Relaxed point defects in Fe4Co (I4/mmm)

Each is one defect in a periodic cell, named by the atoms that it adds and removes. Nearby atoms may have rearranged, and its site needn't be the most stable one. Unless it was free, the lattice is the bulk crystal's, which may come from another functional.

One interstitial H atom (Co9Fe36H, net moment 111.6 μB), relaxed in r2SCAN with the lattice free:
46
Lattice="-8.5325 0 0 4.2663 4.2663 7.1545 17.065 17.065 14.3091" pbc="T T T"
Fe -7.1 1.427 1.39
Fe -4.262 1.424 1.393
Fe -1.423 1.427 1.39
Fe -5.682 2.843 2.863
Fe -2.841 2.843 2.863
Fe 0.005 2.843 2.861
Fe -4.262 4.264 4.278
Fe -1.42 4.259 4.277
Fe 1.429 4.259 4.277
Fe -2.846 5.682 5.751
Fe 0.005 5.682 5.754
Fe 2.855 5.682 5.751
Co -1.418 4.266 7.148
Co 1.427 4.266 7.148
Co -1.415 7.109 7.145
Co 1.425 7.109 7.145
Co 4.271 7.109 7.148
Fe 0.005 8.528 8.547
Fe 2.843 8.526 8.545
Fe 5.699 8.526 8.545
Fe 4.271 9.896 9.989
Fe 1.42 9.951 10.018
Fe 7.122 9.951 10.018
H 4.271 11.376 10.725
Fe 8.537 11.376 11.434
Fe 5.75 11.376 11.462
Fe 11.324 11.376 11.462
Fe 7.121 12.803 12.905
Fe 9.953 12.803 12.905
Fe 12.803 12.804 12.908
Co 5.693 14.22 14.302
Co 8.537 14.222 14.306
Co 11.381 14.22 14.302
Fe 9.965 15.642 15.697
Fe 12.803 15.642 15.706
Fe 15.642 15.642 15.697
Fe 17.07 17.122 17.143
Fe 11.388 17.066 17.173
Fe 14.219 17.066 17.173
Fe 9.961 18.493 18.586
Fe 12.803 18.488 18.587
Fe 15.645 18.493 18.586
Fe 11.385 19.908 20.058
Fe 14.222 19.908 20.058
Fe 17.07 19.908 20.054
Co 12.803 21.328 21.46

One Fe vacancy (Co13Fe51, net moment 160.3 μB), relaxed in r2SCAN:
64
Lattice="-7.0884 1.4177 -7.1783 -1.4177 -7.0884 -7.1783 -1.4177 -7.0884 7.1783" pbc="T T T"
Fe -7.153 -7.024 -10.124
Fe -7.153 -4.317 -10.124
Fe -8.508 -8.495 -8.593
Fe -5.677 -8.503 -8.581
Fe -5.682 -5.673 -8.593
Fe -5.674 -2.842 -8.581
Co -7.096 -9.929 -7.175
Co -7.085 -7.092 -7.179
Co -4.246 -7.088 -7.172
Co -4.247 -4.26 -7.175
Co -7.085 -4.25 -7.179
Co -7.089 -1.41 -7.172
Fe -8.504 -8.51 -5.779
Fe -5.668 -8.513 -5.776
Fe -5.667 -5.669 -5.779
Fe -5.664 -2.833 -5.776
Fe -8.56 -11.394 -5.724
Fe -2.782 -8.454 -5.724
Fe -2.783 -5.724 -5.724
Fe -5.723 0.054 -5.724
Fe -7.044 -12.758 -4.313
Fe -7.1 -9.936 -4.299
Fe -4.242 -9.912 -4.299
Fe -7.094 -7.092 -4.298
Fe -4.298 -7.09 -4.313
Fe -7.084 -4.259 -4.298
Fe -4.241 -4.264 -4.299
Fe -1.419 -4.208 -4.313
Fe -7.087 -1.462 -4.313
Fe -4.265 -1.406 -4.299
Fe -5.674 -11.336 -2.872
Fe -2.836 -11.335 -2.872
Fe -8.505 -8.512 -2.872
Fe -5.667 -8.511 -2.872
Fe -2.771 -8.442 -2.946
Fe -5.665 -5.67 -2.872
Fe -2.771 -5.735 -2.946
Fe -5.665 -2.832 -2.872
Fe -2.841 -2.839 -2.872
Fe -2.841 -0.001 -2.872
Fe -4.257 -12.754 -1.401
Fe -4.25 -9.917 -1.403
Fe -7.085 -7.094 -1.401
Fe -4.242 -7.086 -1.414
Fe -4.246 -4.256 -1.403
Fe -1.415 -4.264 -1.414
Fe -7.083 -4.249 -1.401
Fe -1.423 -1.421 -1.401
Fe -1.418 -7.088 -1.348
Co -2.835 -11.349 0.006
Co -5.676 -8.499 0.004
Co -2.839 -8.509 0
Co -5.678 -5.671 0.006
Co -2.838 -5.667 0
Co -2.828 -2.83 0.004
Fe -4.26 -9.926 1.403
Fe -4.257 -7.09 1.4
Fe -1.418 -7.088 1.412
Fe -4.255 -4.246 1.403
Fe -1.419 -4.249 1.4
Fe -2.839 -8.501 2.88
Fe -2.83 -5.667 2.88
Fe -1.418 -7.088 4.306
Co -1.418 -7.088 7.146

One Co vacancy (Co12Fe52, net moment 161 μB), relaxed in r2SCAN:
64
Lattice="-7.0884 1.4177 -7.1783 -1.4177 -7.0884 -7.1783 -1.4177 -7.0884 7.1783" pbc="T T T"
Fe -7.084 -7.093 -10.052
Fe -7.084 -4.248 -10.052
Fe -8.504 -8.509 -8.584
Fe -5.673 -8.513 -8.582
Fe -5.668 -5.668 -8.584
Fe -5.664 -2.837 -8.582
Co -7.099 -9.934 -7.178
Co -7.09 -7.09 -7.178
Co -4.284 -7.09 -7.178
Co -7.087 -4.254 -7.178
Co -4.243 -4.264 -7.178
Co -7.087 -1.449 -7.178
Fe -8.56 -11.394 -5.824
Fe -8.504 -8.509 -5.773
Fe -5.673 -8.513 -5.775
Fe -2.782 -8.453 -5.824
Fe -5.668 -5.668 -5.773
Fe -2.783 -5.724 -5.824
Fe -5.664 -2.837 -5.775
Fe -5.723 0.053 -5.824
Fe -7.097 -12.759 -4.31
Fe -7.095 -9.932 -4.305
Fe -4.247 -9.915 -4.305
Fe -7.084 -7.093 -4.305
Fe -4.244 -7.088 -4.31
Fe -1.418 -7.088 -4.264
Fe -4.245 -4.259 -4.305
Fe -1.418 -4.262 -4.31
Fe -7.084 -4.248 -4.305
Fe -7.088 -1.409 -4.31
Fe -4.261 -1.411 -4.305
Fe -2.835 -11.35 -2.869
Fe -5.662 -11.348 -2.874
Fe -8.506 -8.497 -2.869
Fe -5.679 -8.5 -2.874
Fe -2.84 -8.511 -2.874
Fe -5.68 -5.671 -2.869
Fe -2.84 -5.666 -2.874
Fe -5.677 -2.844 -2.874
Fe -2.829 -2.827 -2.874
Fe -2.826 0 -2.869
Fe -4.2 -12.813 -1.354
Fe -4.26 -9.922 -1.404
Fe -4.256 -7.091 -1.406
Fe -1.418 -7.088 -1.4
Fe -7.141 -7.035 -1.354
Fe -7.142 -4.306 -1.354
Fe -1.42 -4.25 -1.406
Fe -4.251 -4.246 -1.404
Fe -1.364 -1.365 -1.354
Co -2.837 -11.31 0
Co -5.681 -8.495 0
Co -2.837 -8.505 0
Co -5.64 -5.669 0
Co -2.834 -5.669 0
Co -2.825 -2.825 0
Fe -4.26 -9.922 1.404
Fe -4.256 -7.091 1.406
Fe -1.418 -7.088 1.4
Fe -1.42 -4.25 1.406
Fe -4.251 -4.246 1.404
Fe -2.84 -8.511 2.874
Fe -2.84 -5.666 2.874
Fe -1.418 -7.088 4.264
